Relaxed structures from a DFT study of the Cu vacancy at the coherent twin boundary on (111) in Cu (Fm-3m)

They can include metastable forms and reference structures, such as a clean host or a free molecule. Learned potentials proposed many of the starting structures, and made any amorphous part.

A guest at one site (Cu191), relaxed in r2SCAN:
191
Lattice="7.5852 -4.3793 0 0 8.7586 0 0 0 33.0426" pbc="T T T"
Cu 5.06 -2.921 2.047
Cu 1.249 -0.721 2.029
Cu 0 1.442 2.029
Cu 2.525 1.458 2.047
Cu 6.336 3.658 2.029
Cu 0 5.843 2.047
Cu 3.785 -0.725 2.051
Cu 6.321 -0.739 2.051
Cu 5.065 1.464 2.051
Cu 1.264 3.64 2.051
Cu 3.8 3.654 2.051
Cu 2.521 5.844 2.051
Cu 6.321 -3.65 4.102
Cu 2.525 -1.458 4.113
Cu 5.051 -1.459 4.115
Cu 1.264 0.73 4.102
Cu 3.796 0.734 4.115
Cu 6.323 0.725 4.115
Cu 0 2.916 4.113
Cu 2.534 2.92 4.115
Cu 5.06 2.921 4.113
Cu 1.262 5.104 4.115
Cu 3.789 5.113 4.115
Cu 0 7.299 4.102
Cu 3.79 -2.188 6.18
Cu 6.32 -2.191 6.173
Cu 0 0 6.169
Cu 2.528 0.002 6.173
Cu 5.057 0 6.182
Cu 1.265 2.188 6.173
Cu 3.795 2.191 6.18
Cu 6.323 2.189 6.173
Cu 0 4.377 6.18
Cu 2.528 4.379 6.182
Cu 5.057 4.381 6.173
Cu 1.263 6.569 6.173
Cu 5.057 -2.92 8.247
Cu 1.264 -0.73 8.244
Cu 3.791 -0.729 8.249
Cu 6.321 -0.731 8.249
Cu 0 1.459 8.244
Cu 2.528 1.46 8.247
Cu 5.058 1.46 8.249
Cu 1.264 3.648 8.249
Cu 3.794 3.65 8.249
Cu 6.321 3.65 8.244
Cu 0 5.839 8.247
Cu 2.527 5.84 8.249
Cu 3.793 -2.19 10.319
Cu 6.321 -2.19 10.318
Cu 0 0 10.316
Cu 2.528 0 10.318
Cu 5.057 0 10.318
Cu 1.264 2.189 10.318
Cu 3.792 2.189 10.319
Cu 6.321 2.19 10.318
Cu 0 4.38 10.319
Cu 2.528 4.379 10.318
Cu 5.057 4.379 10.318
Cu 1.264 6.57 10.318
Cu 6.321 -3.649 12.383
Cu 2.529 -1.46 12.383
Cu 5.057 -1.46 12.384
Cu 1.264 0.73 12.383
Cu 3.792 0.729 12.384
Cu 6.321 0.73 12.384
Cu 0 2.92 12.383
Cu 2.528 2.919 12.384
Cu 5.057 2.919 12.383
Cu 1.264 5.11 12.384
Cu 3.793 5.109 12.384
Cu 0 7.299 12.383
Cu 5.057 -2.919 14.45
Cu 1.264 -0.73 14.45
Cu 3.793 -0.73 14.45
Cu 6.321 -0.729 14.45
Cu 0 1.46 14.45
Cu 2.528 1.46 14.45
Cu 5.056 1.46 14.45
Cu 1.264 3.65 14.45
Cu 3.792 3.649 14.45
Cu 6.321 3.649 14.45
Cu 0 5.839 14.45
Cu 2.529 5.839 14.45
Cu 3.793 -2.19 16.516
Cu 6.321 -2.189 16.516
Cu 0 0 16.516
Cu 2.529 0 16.516
Cu 5.057 0 16.516
Cu 1.264 2.19 16.516
Cu 3.793 2.19 16.516
Cu 6.321 2.189 16.516
Cu 0 4.379 16.516
Cu 2.528 4.379 16.516
Cu 5.057 4.379 16.516
Cu 1.264 6.569 16.516
Cu 6.321 -3.649 18.582
Cu 2.528 -1.46 18.582
Cu 5.056 -1.46 18.582
Cu 1.264 0.73 18.582
Cu 3.793 0.73 18.582
Cu 6.321 0.729 18.582
Cu 0 2.92 18.582
Cu 2.529 2.92 18.582
Cu 5.057 2.919 18.582
Cu 1.264 5.109 18.582
Cu 3.792 5.11 18.582
Cu 0 7.299 18.582
Cu 5.057 -2.919 20.648
Cu 1.264 -0.73 20.648
Cu 3.792 -0.729 20.648
Cu 6.321 -0.73 20.648
Cu 0 1.46 20.648
Cu 2.529 1.46 20.648
Cu 5.057 1.46 20.648
Cu 1.264 3.649 20.648
Cu 3.793 3.65 20.648
Cu 6.321 3.649 20.648
Cu 0 5.839 20.648
Cu 2.528 5.839 20.648
Cu 3.792 -2.189 22.712
Cu 6.321 -2.19 22.714
Cu 0 0 22.715
Cu 2.528 0 22.714
Cu 5.057 0 22.713
Cu 1.264 2.189 22.714
Cu 3.793 2.19 22.712
Cu 6.321 2.19 22.714
Cu 0 4.379 22.712
Cu 2.528 4.379 22.713
Cu 5.057 4.38 22.714
Cu 1.264 6.569 22.714
Cu 6.321 -3.65 24.787
Cu 2.528 -1.46 24.784
Cu 5.058 -1.46 24.783
Cu 1.264 0.73 24.787
Cu 3.791 0.729 24.783
Cu 6.321 0.731 24.783
Cu 0 2.919 24.784
Cu 2.527 2.919 24.783
Cu 5.057 2.92 24.784
Cu 1.264 5.11 24.783
Cu 3.794 5.109 24.783
Cu 0 7.299 24.787
Cu 5.057 0 26.85
Cu 2.528 4.379 26.85
Cu 3.795 -2.191 26.852
Cu 6.323 -2.189 26.858
Cu 0 0 26.862
Cu 2.528 -0.002 26.858
Cu 1.263 2.19 26.858
Cu 3.79 2.188 26.852
Cu 6.32 2.191 26.858
Cu 0 4.382 26.852
Cu 5.057 4.378 26.858
Cu 1.265 6.57 26.858
Cu 5.06 -2.921 28.919
Cu 1.264 -0.73 28.929
Cu 3.796 -0.734 28.917
Cu 6.323 -0.725 28.917
Cu 0 1.46 28.929
Cu 2.525 1.458 28.919
Cu 5.051 1.459 28.917
Cu 3.789 3.645 28.917
Cu 6.321 3.65 28.929
Cu 1.262 3.654 28.917
Cu 0 5.843 28.919
Cu 2.534 5.838 28.917
Cu 6.336 -3.658 31.003
Cu 2.525 -1.458 30.984
Cu 5.065 -1.464 30.98
Cu 1.249 0.721 31.003
Cu 3.785 0.725 30.98
Cu 6.321 0.739 30.98
Cu 0 2.916 30.984
Cu 2.521 2.915 30.98
Cu 5.06 2.921 30.984
Cu 1.264 5.118 30.98
Cu 3.8 5.105 30.98
Cu 0 7.316 31.003
Cu 3.793 -2.19 33.037
Cu 6.333 -2.21 33.037
Cu 2.505 0 33.037
Cu 5.057 0 33.037
Cu 1.252 2.169 33.037
Cu 3.793 2.19 33.037
Cu 6.333 2.21 33.037
Cu 0 4.379 33.037
Cu 2.528 4.379 33.037
Cu 5.081 4.379 33.037
Cu 1.252 6.59 33.037
